Relaxed crystal structures

SrPd2Pb2 (C2/m), relaxed in r2SCAN:
{"group": "C2/m", "cell": {"a": 11.31, "b": 4.734, "c": 5.13, "beta": 110.93}, "sites": [["Sr", "2a", 0, 0, 0], ["Pd", "4i", 0.253, 0, 0.8377], ["Pb", "4i", 0.3526, 0, 0.4119]]}

Sr5Pd2Pb (I4/mcm), relaxed in r2SCAN:
{"group": "I4/mcm", "cell": {"a": 8.363, "c": 15.466}, "sites": [["Sr", "4c", 0, 0, 0], ["Sr", "16l", 0.1708, 0.6708, 0.1355], ["Pb", "4a", 0, 0, 0.25], ["Pd", "8h", 0.3815, 0.8815, 0]]}

PdPb7 (I4/m), relaxed in r2SCAN:
{"group": "I4/m", "cell": {"a": 7.34, "c": 17.352}, "sites": [["Pd", "4e", 0, 0, 0.0872], ["Pb", "8h", 0.3183, 0.135, 0], ["Pb", "16i", 0.3111, 0.8647, 0.1723], ["Pb", "4e", 0, 0, 0.4024]]}

PdPb3 (Cmce), no spin, relaxed in r2SCAN:
{"group": "Cmce", "cell": {"a": 18.218, "b": 6.744, "c": 6.805}, "sites": [["Pd", "8d", 0.083, 0, 0], ["Pb", "8f", 0, 0.1629, 0.334], ["Pb", "16g", 0.1663, 0.3241, 0.1711]]}

Sr7Pd (I4/m), relaxed in r2SCAN:
{"group": "I4/m", "cell": {"a": 8.744, "c": 19.956}, "sites": [["Sr", "4e", 0, 0, 0.1449], ["Sr", "8h", 0.1969, 0.342, 0], ["Sr", "16i", 0.0911, 0.2912, 0.3295], ["Pd", "4e", 0, 0, 0.4282]]}

Ba3Sr4Pd (I4/m), relaxed in r2SCAN:
{"group": "I4/m", "cell": {"a": 8.944, "c": 20.866}, "sites": [["Ba", "4e", 0, 0, 0.1368], ["Ba", "8h", 0.2041, 0.3526, 0], ["Sr", "16i", 0.086, 0.2905, 0.3258], ["Pd", "4e", 0, 0, 0.4108]]}

Ba3Sr6Pd (I4/m), relaxed in r2SCAN:
{"group": "I4/m", "cell": {"a": 12.298, "c": 14.186}, "sites": [["Pd", "4e", 0, 0, 0.1042], ["Sr", "8h", 0.2285, 0.9302, 0], ["Sr", "16i", 0.1882, 0.1059, 0.2419], ["Ba", "8h", 0.7666, 0.4333, 0], ["Ba", "4d", 0, 0.5, 0.25]]}

Ba5Sr2Pd (I4/m), relaxed in r2SCAN:
{"group": "I4/m", "cell": {"a": 8.99, "c": 20.947}, "sites": [["Ba", "4e", 0, 0, 0.1237], ["Sr", "8h", 0.2032, 0.3638, 0], ["Ba", "16i", 0.1011, 0.2909, 0.3312], ["Pd", "4e", 0, 0, 0.4316]]}

BaSr6Pd (I4/m), relaxed in r2SCAN:
{"group": "I4/m", "cell": {"a": 8.837, "c": 20.066}, "sites": [["Ba", "4e", 0, 0, 0.1386], ["Sr", "8h", 0.2004, 0.3529, 0], ["Sr", "16i", 0.0904, 0.2907, 0.3295], ["Pd", "4e", 0, 0, 0.4271]]}

Ba3Sr6Pd (P-1), relaxed in r2SCAN:
{"group": "P-1", "cell": {"a": 8.431, "b": 10.501, "c": 13.696, "alpha": 81, "beta": 111.16, "gamma": 105.05}, "sites": [["Pd", "2i", -0.0608, 0.8284, 0.1123], ["Sr", "2i", 0.4444, 0.1918, 0.0048], ["Sr", "2i", 0.985, 0.1297, 0.0943], ["Sr", "2i", 0.3271, 0.8619, 0.2295], ["Sr", "2i", 0.8726, 0.8089, 0.3167], ["Sr", "2i", 0.3192, 0.1342, 0.4371], ["Sr", "2i", 0.8975, 0.5345, 0.12], ["Ba", "2i", 0.2177, 0.8051, 0.6585], ["Ba", "2i", 0.4317, 0.4688, 0.209], ["Ba", "2i", 0.2307, 0.5299, 0.4515]]}

BaPdPb6 (I4/m), relaxed in r2SCAN:
{"group": "I4/m", "cell": {"a": 7.793, "c": 16.95}, "sites": [["Pd", "4e", 0, 0, 0.0808], ["Pb", "8h", 0.2802, 0.176, 0], ["Pb", "16i", 0.2973, 0.9247, 0.17], ["Ba", "4e", 0, 0, 0.352]]}

PdTlPb6 (I4/m), relaxed in r2SCAN:
{"group": "I4/m", "cell": {"a": 7.361, "c": 17.164}, "sites": [["Pd", "4e", 0, 0, 0.084], ["Pb", "8h", 0.3211, 0.1445, 0], ["Pb", "16i", 0.308, 0.873, 0.1727], ["Tl", "4e", 0, 0, 0.3936]]}
